Relaxed structures from a DFT study of Mg on Si's site next to O on N's site in Si3N4 (P63/m)

They can include metastable forms and reference structures, such as a clean host or a free molecule. Learned potentials proposed many of the starting structures, and made any amorphous part.

A periodic cell (MgN95OSi71, charge +1, net moment 2 μB), relaxed in HSE06:
168
Lattice="0 -13.1593 0 11.3963 -6.5797 0 -3.7988 6.5797 11.6104" pbc="T T T"
N 8.618 -15.335 0.732
Si 5.39 -14.684 0.725
Si 10.022 -14.324 0.727
N 5.219 -12.958 0.725
N 1.37 -11.198 0.722
N 8.97 -11.182 0.745
Si -0.211 -10.496 0.718
Si 7.388 -10.484 0.748
N 0.001 -8.785 0.711
N 4.806 -8.729 0.722
Si 1.578 -8.093 0.704
Si 9.208 -8.079 0.734
Si 6.199 -7.714 0.651
N 1.411 -6.376 0.717
N 8.994 -6.367 0.724
N 5.159 -4.565 0.688
Si 3.564 -3.888 0.71
N 1.033 -2.186 0.714
N 3.796 -2.182 0.726
Si 2.419 -1.149 0.717
N 7.585 -8.739 0.843
O 6.174 -6.647 1.942
N 3.79 -10.996 2.146
Si 3.947 -9.295 2.125
Si 6 -4.957 2.127
N 10.383 -17.575 2.175
Si 7.819 -15.816 2.185
N 6.223 -15.141 2.179
N 2.385 -13.377 2.176
N 10.023 -13.385 2.172
Si 5.174 -12.026 2.175
Si 2.191 -11.664 2.17
Si 9.831 -11.673 2.173
N 6.571 -10.988 2.192
N 2.407 -8.548 2.163
N 10.076 -8.526 2.163
Si 1.39 -5.439 2.174
Si 8.982 -5.419 2.172
N 0.011 -4.399 2.176
N 2.784 -4.411 2.169
N 7.606 -4.378 2.174
Si 0.246 -2.693 2.167
N 8.619 -15.312 3.63
Si 5.391 -14.688 3.633
Si 10.031 -14.316 3.634
N 5.204 -12.961 3.627
N 8.993 -11.313 3.633
N 1.376 -11.192 3.621
Si 7.437 -10.614 3.635
Si -0.213 -10.495 3.628
N 7.764 -8.909 3.617
N 0.003 -8.786 3.627
N 4.686 -8.829 3.62
Si 1.583 -8.108 3.631
Si 9.298 -8.085 3.628
Mg 6.285 -7.614 3.614
N 1.426 -6.385 3.629
N 8.957 -6.387 3.618
N 5.179 -4.643 3.608
Si 3.593 -3.923 3.625
N 1.039 -2.199 3.624
N 3.808 -2.208 3.628
Si 2.43 -1.17 3.623
Si 5.174 -12.026 5.086
Si 2.195 -11.659 5.073
N 3.792 -10.994 5.096
N 6.574 -10.994 5.073
Si 3.968 -9.289 5.139
N 2.417 -8.549 5.09
N -1.371 -6.808 5.095
Si 1.398 -5.437 5.085
Si 8.945 -5.417 5.081
Si -1.562 -5.096 5.094
Si 6.007 -5.023 5.129
N 0.015 -4.401 5.081
N 2.794 -4.411 5.085
N 7.601 -4.348 5.069
Si 0.244 -2.694 5.081
Si 7.816 -2.648 5.084
N 6.226 -1.959 5.083
N -1.321 -1.948 5.088
N 2.382 -0.215 5.065
N -1.024 2.158 5.069
N 6.18 -6.666 5.255
N 7.596 -8.762 6.445
N 8.617 -15.322 6.539
N 5.212 -12.958 6.535
N 1.368 -11.197 6.518
N 8.973 -11.195 6.522
Si -0.218 -10.498 6.524
Si 7.391 -10.484 6.523
N 0.006 -8.786 6.539
N 4.821 -8.774 6.549
Si 9.196 -8.083 6.519
Si -1.369 -7.744 6.545
N 1.416 -6.376 6.542
N 9.012 -6.368 6.528
Si 3.58 -3.884 6.546
N 1.031 -2.186 6.532
N 3.79 -2.173 6.536
Si 5.388 -1.525 6.538
Si 2.414 -1.147 6.522
Si 1.586 -8.096 6.551
Si 6.196 -7.69 6.551
N 5.175 -4.515 6.569
Si 5.179 -12.003 7.98
N 3.796 -10.968 7.986
N 6.581 -10.978 7.972
Si 4.013 -9.254 8.001
N 2.428 -8.549 7.994
N -1.402 -6.783 7.986
N 6.171 -6.781 8.029
Si 1.38 -5.422 7.99
Si -1.593 -5.062 7.982
Si 5.998 -5.053 7.994
N -0.004 -4.388 7.982
N 2.771 -4.391 7.996
N 7.593 -4.385 7.986
Si 0.206 -2.676 7.972
Si 7.806 -2.672 7.985
N -1.379 -1.971 7.97
N 6.225 -1.961 7.991
N 2.384 -0.197 7.964
Si -2.426 1.157 7.98
Si 2.205 1.526 7.97
N -1.026 2.177 7.976
Si 7.385 -10.485 9.428
N -0.002 -8.766 9.437
N 7.593 -8.77 9.413
Si 1.59 -8.095 9.441
Si -1.383 -7.729 9.436
N 1.418 -6.368 9.443
N -2.428 -4.607 9.431
Si 3.586 -3.901 9.444
N 1.014 -2.168 9.42
Si -2.214 -1.515 9.42
Si 5.39 -1.512 9.436
Si 2.414 -1.149 9.399
N -2.393 0.205 9.429
N 5.206 0.21 9.432
N 1.364 1.98 9.414
Si -0.221 2.681 9.422
N -2.785 4.411 9.436
N 4.819 -8.762 9.451
Si 6.21 -7.73 9.454
N 5.164 -4.604 9.452
N 3.795 -2.183 9.462
N 2.381 -0.193 10.84
Si 5.174 -12 10.877
N 3.793 -10.966 10.888
N 6.577 -10.987 10.879
Si 4.008 -9.252 10.894
N 2.426 -8.55 10.889
N -1.407 -6.777 10.883
N 6.188 -6.783 10.904
Si 1.383 -5.419 10.891
Si -1.59 -5.056 10.879
Si 6.001 -5.061 10.893
N 0.003 -4.378 10.888
N 2.777 -4.377 10.907
N 7.589 -4.387 10.889
Si 0.205 -2.665 10.863
Si 7.807 -2.676 10.881
N -1.378 -1.969 10.872
N 6.216 -1.969 10.894
Si -2.426 1.155 10.877
Si 2.201 1.54 10.856
N -1.03 2.18 10.873

A periodic cell (MgN95OSi71, net moment 1 μB), relaxed in HSE06:
168
Lattice="0 -13.1593 0 11.3963 -6.5797 0 -3.7988 6.5797 11.6104" pbc="T T T"
N 8.612 -15.33 0.727
Si 5.389 -14.68 0.725
Si 10.02 -14.321 0.725
N 5.214 -12.958 0.724
N 1.362 -11.203 0.719
N 8.978 -11.177 0.74
Si -0.213 -10.493 0.717
Si 7.389 -10.49 0.75
N -0.009 -8.783 0.702
N 4.804 -8.724 0.733
Si 1.578 -8.107 0.716
Si 9.206 -8.082 0.736
Si 6.196 -7.721 0.662
N 1.41 -6.381 0.719
N 9 -6.367 0.725
N 5.162 -4.569 0.693
Si 3.567 -3.89 0.714
N 1.034 -2.187 0.715
N 3.795 -2.183 0.727
Si 2.42 -1.147 0.721
N 7.588 -8.745 0.837
O 6.203 -6.643 1.943
N 3.784 -10.992 2.132
Si 6.007 -4.965 2.131
N 10.381 -17.566 2.174
Si 7.818 -15.812 2.183
N 6.221 -15.14 2.179
N 2.381 -13.376 2.177
N 10.019 -13.38 2.171
Si 5.161 -12.013 2.176
Si 2.2 -11.651 2.17
Si 9.829 -11.666 2.175
N 6.588 -11.016 2.185
Si 3.981 -9.269 2.199
N 2.39 -8.574 2.155
N 10.076 -8.525 2.165
Si 1.392 -5.445 2.177
Si 8.987 -5.417 2.174
N 0.014 -4.399 2.175
N 2.786 -4.413 2.171
N 7.61 -4.374 2.175
Si 0.246 -2.693 2.17
N 8.617 -15.301 3.627
Si 5.389 -14.679 3.632
Si 10.036 -14.314 3.632
N 5.196 -12.959 3.627
N 8.993 -11.292 3.633
N 1.37 -11.201 3.623
Si 7.421 -10.598 3.634
Si -0.209 -10.492 3.63
N 7.753 -8.889 3.612
N 0.002 -8.783 3.627
N 4.705 -8.82 3.618
Si 1.6 -8.118 3.63
Si 9.29 -8.081 3.63
Mg 6.207 -7.631 3.626
N 1.427 -6.388 3.629
N 8.982 -6.379 3.62
N 5.183 -4.649 3.611
Si 3.598 -3.926 3.627
N 1.039 -2.199 3.626
N 3.807 -2.209 3.629
Si 2.429 -1.165 3.625
Si 5.162 -12.012 5.083
Si 2.205 -11.646 5.076
N 3.788 -10.987 5.109
N 6.592 -11.02 5.079
Si 4 -9.257 5.062
N 2.398 -8.572 5.098
N -1.375 -6.803 5.094
Si 1.399 -5.443 5.084
Si 8.947 -5.416 5.083
Si -1.565 -5.09 5.091
Si 6.022 -5.026 5.13
N 0.017 -4.401 5.082
N 2.795 -4.413 5.086
N 7.609 -4.335 5.068
Si 0.243 -2.693 5.084
Si 7.817 -2.638 5.082
N 6.224 -1.955 5.082
N -1.322 -1.949 5.089
N 2.38 -0.213 5.068
N -1.026 2.166 5.072
N 6.255 -6.652 5.267
N 8.612 -15.312 6.54
N 5.207 -12.957 6.535
N 1.361 -11.201 6.524
N 8.98 -11.193 6.526
Si -0.22 -10.496 6.526
Si 7.392 -10.49 6.52
N -0.005 -8.784 6.549
N 4.819 -8.759 6.532
N 7.601 -8.769 6.453
Si 1.585 -8.109 6.54
Si 9.196 -8.085 6.522
Si -1.37 -7.739 6.546
Si 6.201 -7.693 6.544
N 1.414 -6.381 6.541
N 9.027 -6.367 6.532
Si 3.583 -3.886 6.545
N 1.031 -2.186 6.536
N 3.79 -2.174 6.537
Si 5.387 -1.52 6.537
Si 2.415 -1.144 6.522
N 5.177 -4.519 6.566
Si 5.176 -12.002 7.977
N 3.797 -10.965 7.991
N 6.583 -10.983 7.973
Si 4.014 -9.248 7.977
N 2.423 -8.553 7.992
N -1.402 -6.781 7.989
N 6.176 -6.783 8.029
Si 1.381 -5.426 7.987
Si -1.589 -5.06 7.984
Si 6.001 -5.059 7.99
N 0 -4.388 7.984
N 2.775 -4.395 7.994
N 7.595 -4.386 7.985
Si 0.209 -2.676 7.98
Si 7.805 -2.671 7.983
N -1.377 -1.972 7.974
N 6.224 -1.961 7.991
N 2.385 -0.197 7.968
Si -2.423 1.155 7.982
Si 2.206 1.528 7.97
N -1.028 2.18 7.981
Si 7.384 -10.486 9.426
N -0.002 -8.766 9.442
N 4.815 -8.761 9.442
N 7.592 -8.772 9.414
Si 1.591 -8.096 9.437
Si -1.381 -7.728 9.437
N 1.418 -6.369 9.442
N -2.427 -4.607 9.432
N 5.168 -4.603 9.449
Si 3.588 -3.903 9.444
N 1.013 -2.168 9.429
Si -2.213 -1.519 9.424
Si 5.389 -1.513 9.436
Si 2.412 -1.15 9.405
N -2.39 0.203 9.431
N 5.205 0.209 9.432
N 1.364 1.976 9.418
Si -0.22 2.681 9.426
N -2.785 4.412 9.436
Si 6.208 -7.732 9.451
N 3.795 -2.186 9.461
N 2.387 -0.195 10.846
Si 5.174 -12.001 10.878
N 3.793 -10.967 10.89
N 6.575 -10.987 10.877
Si 4.007 -9.251 10.886
N 2.424 -8.551 10.888
N -1.407 -6.777 10.885
N 6.185 -6.783 10.9
Si 1.381 -5.42 10.892
Si -1.589 -5.053 10.883
Si 6.004 -5.06 10.891
N 0.003 -4.377 10.882
N 2.781 -4.384 10.905
N 7.594 -4.388 10.886
Si 0.206 -2.662 10.885
Si 7.808 -2.677 10.882
N -1.381 -1.973 10.874
N 6.217 -1.968 10.893
Si -2.424 1.149 10.881
Si 2.202 1.535 10.86
N -1.027 2.178 10.877

A periodic cell (MgN95OSi71, charge -1), relaxed in HSE06:
168
Lattice="0 -13.1593 0 11.3963 -6.5797 0 -3.7988 6.5797 11.6104" pbc="T T T"
N 8.613 -15.32 0.728
Si 5.389 -14.676 0.727
Si 10.022 -14.319 0.732
N 5.217 -12.951 0.724
N 1.36 -11.199 0.721
N 8.975 -11.19 0.736
Si -0.224 -10.5 0.729
Si 7.39 -10.475 0.726
N -0.006 -8.785 0.721
N 4.818 -8.761 0.717
N 7.596 -8.765 0.736
Si 1.587 -8.111 0.722
Si 9.184 -8.095 0.718
Si 6.204 -7.695 0.696
N 1.414 -6.382 0.722
N 9.033 -6.374 0.717
N 5.175 -4.527 0.692
Si 3.586 -3.886 0.717
N 1.022 -2.179 0.716
N 3.79 -2.171 0.726
Si 2.412 -1.144 0.722
N 6.263 -6.665 1.978
N 3.788 -10.989 2.134
Si 6.016 -5.037 2.139
N 10.367 -17.586 2.182
Si 7.815 -15.807 2.185
N 6.228 -15.109 2.179
N 2.371 -13.369 2.175
N 10.016 -13.373 2.178
Si 5.172 -12 2.174
Si 9.826 -11.659 2.172
Si 2.204 -11.643 2.17
N 6.596 -10.988 2.183
Si 4.01 -9.26 2.194
N 2.407 -8.569 2.163
N 10.044 -8.554 2.164
Si 1.4 -5.439 2.177
Si 8.94 -5.433 2.172
N 0.015 -4.399 2.174
N 2.789 -4.403 2.173
N 7.61 -4.345 2.187
Si 0.229 -2.689 2.167
N 8.617 -15.293 3.632
Si 5.388 -14.672 3.629
Si 10.037 -14.313 3.635
N 5.207 -12.946 3.628
N 8.993 -11.252 3.631
N 1.37 -11.194 3.624
Si 7.421 -10.562 3.629
Si -0.218 -10.498 3.627
N 4.745 -8.858 3.629
O 7.787 -8.923 3.626
N 0.003 -8.784 3.631
Si 1.604 -8.119 3.629
Si 9.261 -8.114 3.626
Mg 6.261 -7.658 3.628
N 1.425 -6.387 3.628
N 8.963 -6.415 3.628
N 5.192 -4.602 3.629
Si 3.612 -3.916 3.628
N 1.021 -2.187 3.624
N 3.8 -2.192 3.626
Si 2.419 -1.159 3.621
Si 5.172 -12 5.082
Si 2.204 -11.643 5.078
N 3.788 -10.99 5.119
N 6.595 -10.988 5.075
Si 4.01 -9.26 5.063
N 2.407 -8.569 5.095
N -1.38 -6.793 5.093
Si 1.4 -5.439 5.08
Si 8.94 -5.433 5.083
Si -1.571 -5.079 5.091
Si 6.017 -5.037 5.119
N 0.014 -4.399 5.079
N 2.79 -4.404 5.083
N 7.611 -4.344 5.076
Si 0.229 -2.689 5.081
Si 7.815 -2.646 5.078
N -1.353 -1.974 5.088
N 6.228 -1.95 5.079
N 2.371 -0.21 5.066
N -1.029 2.155 5.072
N 6.262 -6.664 5.277
N 8.613 -15.316 6.536
N 5.218 -12.952 6.531
N 1.36 -11.198 6.525
N 8.973 -11.192 6.527
Si -0.223 -10.498 6.524
Si 7.388 -10.475 6.532
N -0.005 -8.784 6.542
N 4.818 -8.762 6.54
N 7.595 -8.765 6.516
Si 1.588 -8.111 6.536
Si 9.183 -8.094 6.534
Si -1.372 -7.738 6.542
N 1.412 -6.382 6.535
N 9.034 -6.373 6.538
Si 3.586 -3.887 6.539
N 1.021 -2.183 6.53
N 3.79 -2.173 6.525
Si 5.388 -1.517 6.531
Si 2.41 -1.146 6.517
Si 6.203 -7.695 6.559
N 5.177 -4.526 6.566
Si 5.175 -12.004 7.98
N 3.795 -10.969 7.993
N 6.579 -10.984 7.979
Si 4.014 -9.252 7.982
N 2.423 -8.553 7.99
N -1.406 -6.782 7.987
N 6.17 -6.782 8.042
Si 1.38 -5.429 7.982
Si -1.593 -5.06 7.983
Si 5.999 -5.06 7.99
N -0.003 -4.392 7.974
N 2.774 -4.401 7.986
N 7.597 -4.389 7.986
Si 0.207 -2.679 7.979
Si 7.806 -2.674 7.979
N -1.377 -1.976 7.98
N 6.226 -1.962 7.983
N 2.379 -0.2 7.96
Si -2.42 1.152 7.984
Si 2.203 1.524 7.975
N -1.026 2.18 7.983
Si 7.38 -10.483 9.433
N -0.002 -8.767 9.439
N 4.814 -8.764 9.447
N 7.593 -8.771 9.436
Si 1.592 -8.099 9.437
Si -1.382 -7.731 9.436
N 1.41 -6.374 9.435
N -2.432 -4.609 9.43
N 5.169 -4.602 9.449
Si 3.586 -3.903 9.436
N 1.014 -2.183 9.422
N 3.794 -2.19 9.424
Si -2.211 -1.522 9.433
Si 5.386 -1.519 9.43
Si 2.408 -1.153 9.404
N -2.385 0.202 9.435
N 5.209 0.204 9.429
N 1.368 1.979 9.421
Si -0.214 2.678 9.43
N -2.782 4.407 9.431
Si 6.207 -7.734 9.459
N 2.37 -0.203 10.823
Si 5.174 -12.008 10.881
N 3.795 -10.972 10.891
N 6.572 -10.984 10.88
Si 4.005 -9.258 10.893
N 2.428 -8.541 10.887
N -1.418 -6.778 10.882
N 6.191 -6.783 10.905
Si 1.378 -5.423 10.885
Si -1.594 -5.054 10.882
Si 6.005 -5.061 10.891
N -0.003 -4.388 10.869
N 2.781 -4.404 10.889
N 7.597 -4.39 10.886
Si 0.215 -2.671 10.887
Si 7.807 -2.676 10.878
N -1.378 -1.978 10.878
N 6.223 -1.973 10.88
Si -2.418 1.151 10.885
Si 2.198 1.519 10.878
N -1.026 2.183 10.881

A periodic cell (MgN95OSi71, charge +1, net moment 2 μB), relaxed in DD-r2SCAN (24.8% exact exchange):
168
Lattice="0 -13.1054 0 11.3496 -6.5527 0 -3.7832 6.5527 11.5686" pbc="T T T"
Si 6.171 -7.682 0.648
N 8.578 -15.27 0.73
Si 5.364 -14.618 0.723
Si 9.978 -14.264 0.725
N 5.194 -12.9 0.722
N 1.365 -11.15 0.72
N 8.932 -11.134 0.743
Si -0.21 -10.45 0.716
Si 7.357 -10.438 0.745
N -0.001 -8.746 0.711
N 4.783 -8.692 0.718
Si 1.568 -8.054 0.702
Si 9.165 -8.041 0.73
N 1.402 -6.344 0.715
N 8.953 -6.336 0.721
N 5.137 -4.546 0.686
Si 3.55 -3.87 0.707
N 1.024 -2.175 0.712
N 3.777 -2.171 0.723
Si 2.405 -1.144 0.714
N 7.551 -8.701 0.838
O 6.148 -6.618 1.932
N 3.772 -10.947 2.142
Si 3.924 -9.256 2.108
Si 5.974 -4.937 2.119
N 10.339 -17.499 2.167
Si 7.782 -15.747 2.177
N 6.193 -15.074 2.171
N 2.373 -13.322 2.168
N 9.979 -13.33 2.165
Si 5.15 -11.973 2.167
Si 2.179 -11.617 2.163
Si 9.789 -11.625 2.165
N 6.542 -10.938 2.184
N 2.396 -8.505 2.156
N 10.028 -8.487 2.155
Si 1.383 -5.411 2.167
Si 8.942 -5.392 2.163
N 0.008 -4.378 2.168
N 2.772 -4.389 2.161
N 7.571 -4.356 2.166
Si 0.24 -2.679 2.159
N 8.579 -15.248 3.617
Si 5.365 -14.622 3.62
Si 9.986 -14.257 3.621
N 5.18 -12.903 3.614
N 8.956 -11.264 3.62
N 1.369 -11.146 3.608
Si 7.405 -10.577 3.622
Si -0.212 -10.45 3.615
N 7.728 -8.871 3.6
N 4.666 -8.788 3.605
N 0.001 -8.747 3.615
Si 1.573 -8.068 3.618
Si 9.261 -8.043 3.615
Mg 6.262 -7.568 3.599
N 1.417 -6.353 3.616
N 8.914 -6.356 3.605
N 5.157 -4.624 3.594
Si 3.578 -3.905 3.612
N 1.029 -2.188 3.611
N 3.79 -2.196 3.615
Si 2.415 -1.165 3.61
N 2.371 -0.213 5.046
Si 5.151 -11.972 5.067
Si 2.184 -11.611 5.053
N 3.775 -10.945 5.073
N 6.546 -10.943 5.055
Si 3.945 -9.249 5.128
N 2.406 -8.506 5.07
N -1.368 -6.779 5.077
Si 1.391 -5.41 5.067
Si 8.907 -5.39 5.064
Si -1.558 -5.075 5.076
Si 5.98 -5.004 5.111
N 0.011 -4.38 5.062
N 2.781 -4.389 5.066
N 7.566 -4.327 5.051
Si 0.236 -2.679 5.063
Si 7.778 -2.634 5.066
N -1.323 -1.937 5.069
N 6.196 -1.947 5.065
N -1.021 2.153 5.051
N 6.152 -6.638 5.239
N 7.563 -8.724 6.425
N 8.577 -15.258 6.516
N 5.187 -12.899 6.512
N 1.363 -11.148 6.494
N 8.935 -11.148 6.498
Si -0.217 -10.452 6.5
Si 7.36 -10.437 6.501
N 0.003 -8.746 6.514
N 4.797 -8.737 6.527
Si 1.576 -8.057 6.527
Si 9.152 -8.045 6.498
Si -1.368 -7.711 6.522
Si 6.169 -7.659 6.528
N 1.407 -6.344 6.518
N 8.972 -6.336 6.505
N 5.153 -4.495 6.545
Si 3.566 -3.866 6.522
N 1.021 -2.175 6.507
N 3.772 -2.162 6.511
Si 5.362 -1.513 6.515
Si 2.4 -1.142 6.498
N 6.553 -10.929 7.944
Si 0.2 -2.662 7.943
N -1.379 -1.959 7.942
N 2.372 -0.195 7.935
Si 2.194 1.52 7.941
N -1.022 2.172 7.947
Si 5.157 -11.949 7.951
N 3.778 -10.92 7.958
Si 3.991 -9.213 7.975
N 2.413 -8.51 7.965
N -1.399 -6.755 7.957
N 6.143 -6.753 8.001
Si 1.373 -5.394 7.961
Si -1.588 -5.041 7.953
Si 5.971 -5.033 7.965
N -0.007 -4.367 7.953
N 2.759 -4.369 7.967
N 7.559 -4.364 7.958
Si 7.768 -2.658 7.956
N 6.194 -1.949 7.962
Si -2.417 1.157 7.951
Si 7.354 -10.439 9.394
N -0.005 -8.727 9.403
N 4.795 -8.725 9.419
N 7.56 -8.732 9.383
Si 1.58 -8.056 9.407
Si -1.381 -7.697 9.402
Si 6.181 -7.697 9.42
N 1.409 -6.336 9.409
N -2.418 -4.586 9.397
N 5.142 -4.583 9.419
Si 3.571 -3.882 9.41
N 1.005 -2.157 9.385
N 3.777 -2.172 9.426
Si -2.209 -1.504 9.386
Si 5.364 -1.501 9.402
Si 2.4 -1.143 9.365
N -2.386 0.21 9.395
N 5.182 0.214 9.398
N 1.358 1.973 9.38
Si -0.22 2.673 9.388
N -2.778 4.394 9.402
Si 5.152 -11.946 10.838
N 3.775 -10.918 10.849
N 6.549 -10.938 10.841
N -1.404 -6.749 10.844
Si -1.585 -5.035 10.84
N 0 -4.357 10.849
N 7.555 -4.366 10.85
Si 0.199 -2.65 10.821
Si 7.769 -2.662 10.842
N -1.376 -1.956 10.834
N 2.369 -0.192 10.801
Si -2.417 1.155 10.837
Si 2.19 1.533 10.816
N -1.026 2.175 10.834
Si 3.986 -9.21 10.855
N 2.411 -8.511 10.85
N 6.16 -6.755 10.865
Si 1.376 -5.392 10.851
Si 5.974 -5.04 10.854
N 2.764 -4.354 10.868
N 6.185 -1.957 10.854

A periodic cell (MgN95OSi71, net moment 1 μB), relaxed in DD-r2SCAN (24.8% exact exchange):
168
Lattice="0 -13.1054 0 11.3496 -6.5527 0 -3.7832 6.5527 11.5686" pbc="T T T"
N 8.573 -15.266 0.725
Si 5.364 -14.614 0.722
Si 9.975 -14.262 0.722
N 5.19 -12.9 0.721
N 1.357 -11.155 0.717
N 8.941 -11.13 0.737
Si -0.212 -10.447 0.715
Si 7.359 -10.444 0.745
N -0.011 -8.744 0.701
N 4.781 -8.686 0.73
Si 1.568 -8.069 0.713
Si 9.164 -8.044 0.732
Si 6.169 -7.69 0.66
N 1.401 -6.35 0.716
N 8.96 -6.336 0.722
N 5.14 -4.551 0.691
Si 3.554 -3.872 0.712
N 1.024 -2.176 0.713
N 3.778 -2.172 0.724
Si 2.406 -1.142 0.719
N 7.555 -8.707 0.832
O 6.179 -6.615 1.934
N 3.767 -10.944 2.125
N 2.376 -8.535 2.148
Si 5.982 -4.947 2.123
N 10.338 -17.49 2.166
Si 7.781 -15.744 2.175
N 6.191 -15.072 2.171
N 2.37 -13.32 2.169
N 9.975 -13.324 2.163
Si 5.139 -11.959 2.168
Si 2.19 -11.603 2.162
Si 9.787 -11.618 2.167
N 6.561 -10.966 2.175
Si 3.96 -9.227 2.19
N 10.029 -8.487 2.157
Si 1.385 -5.418 2.169
Si 8.948 -5.389 2.165
N 0.011 -4.378 2.167
N 2.774 -4.391 2.163
N 7.575 -4.353 2.167
Si 0.239 -2.678 2.162
N 8.577 -15.237 3.614
Si 5.363 -14.613 3.619
Si 9.991 -14.255 3.619
N 5.172 -12.9 3.614
N 1.364 -11.153 3.609
N 8.956 -11.242 3.619
Si 7.388 -10.558 3.62
Si -0.208 -10.446 3.617
N 4.682 -8.783 3.604
N 7.718 -8.849 3.596
N 0 -8.744 3.614
Si 1.59 -8.08 3.617
Si 9.253 -8.039 3.616
Mg 6.172 -7.593 3.611
N 1.418 -6.356 3.616
N 8.942 -6.347 3.607
N 5.162 -4.629 3.597
Si 3.583 -3.908 3.614
N 1.03 -2.188 3.613
N 3.79 -2.197 3.616
Si 2.415 -1.159 3.612
Si 3.979 -9.215 5.044
N 7.576 -4.315 5.05
Si 5.14 -11.957 5.065
Si 2.195 -11.598 5.058
N 6.564 -10.969 5.061
N 3.77 -10.939 5.089
N 2.384 -8.532 5.079
N -1.372 -6.774 5.075
Si 1.392 -5.416 5.065
Si 8.91 -5.388 5.065
Si -1.56 -5.068 5.073
Si 5.997 -5.007 5.111
N 0.014 -4.38 5.063
N 2.783 -4.391 5.067
Si 0.236 -2.679 5.066
Si 7.779 -2.624 5.063
N -1.324 -1.938 5.07
N 6.194 -1.943 5.063
N 2.368 -0.211 5.05
N -1.022 2.161 5.054
N 6.227 -6.626 5.248
N 7.568 -8.731 6.433
N 8.572 -15.249 6.516
N 5.183 -12.899 6.512
N 1.355 -11.154 6.5
N 8.943 -11.146 6.502
Si -0.218 -10.45 6.503
Si 7.362 -10.443 6.498
N -0.007 -8.745 6.525
N 4.795 -8.722 6.509
Si 1.576 -8.071 6.516
Si 9.153 -8.048 6.5
Si -1.368 -7.707 6.522
Si 6.174 -7.664 6.52
N 1.405 -6.349 6.517
N 8.986 -6.336 6.509
N 5.156 -4.501 6.541
Si 3.569 -3.868 6.521
N 1.022 -2.175 6.512
N 3.772 -2.163 6.512
Si 5.361 -1.508 6.513
Si 2.401 -1.139 6.499
Si 5.154 -11.948 7.949
N 6.556 -10.934 7.945
Si 3.993 -9.207 7.949
N -1.376 -1.96 7.946
N 2.373 -0.196 7.94
Si 2.196 1.521 7.941
N 3.779 -10.918 7.962
N 2.409 -8.514 7.963
N -1.398 -6.753 7.96
N 6.149 -6.755 8
Si 1.375 -5.399 7.958
Si -1.584 -5.039 7.955
Si 5.975 -5.038 7.961
N -0.002 -4.367 7.955
N 2.763 -4.373 7.965
N 7.562 -4.365 7.956
Si 0.203 -2.661 7.952
Si 7.768 -2.657 7.954
N 6.194 -1.95 7.961
Si -2.414 1.155 7.953
N -1.023 2.175 7.953
Si 7.354 -10.44 9.393
N -0.005 -8.728 9.407
N 4.791 -8.724 9.408
N 7.559 -8.733 9.383
Si 1.581 -8.058 9.403
Si -1.38 -7.696 9.403
Si 6.179 -7.7 9.416
N 1.409 -6.338 9.408
N -2.417 -4.587 9.398
N 5.147 -4.582 9.415
Si 3.573 -3.885 9.409
N 1.004 -2.157 9.395
N 3.777 -2.174 9.424
Si -2.208 -1.508 9.391
Si 5.363 -1.502 9.402
Si 2.399 -1.145 9.371
N -2.383 0.208 9.397
N 5.181 0.213 9.398
N 1.359 1.969 9.384
Si -0.218 2.671 9.392
N -2.778 4.395 9.401
Si 5.152 -11.947 10.839
N 6.547 -10.938 10.838
Si 3.985 -9.21 10.847
N 2.409 -8.512 10.849
N -1.404 -6.749 10.845
Si -1.584 -5.033 10.843
N 0.001 -4.357 10.843
N 7.56 -4.368 10.847
Si 7.771 -2.662 10.843
Si 0.2 -2.647 10.845
N -1.38 -1.961 10.836
N 2.376 -0.195 10.807
Si -2.414 1.15 10.842
Si 2.192 1.528 10.821
N -1.023 2.173 10.838
N 3.775 -10.919 10.851
N 6.157 -6.755 10.861
Si 1.374 -5.392 10.852
Si 5.978 -5.04 10.851
N 2.769 -4.362 10.865
N 6.187 -1.957 10.854
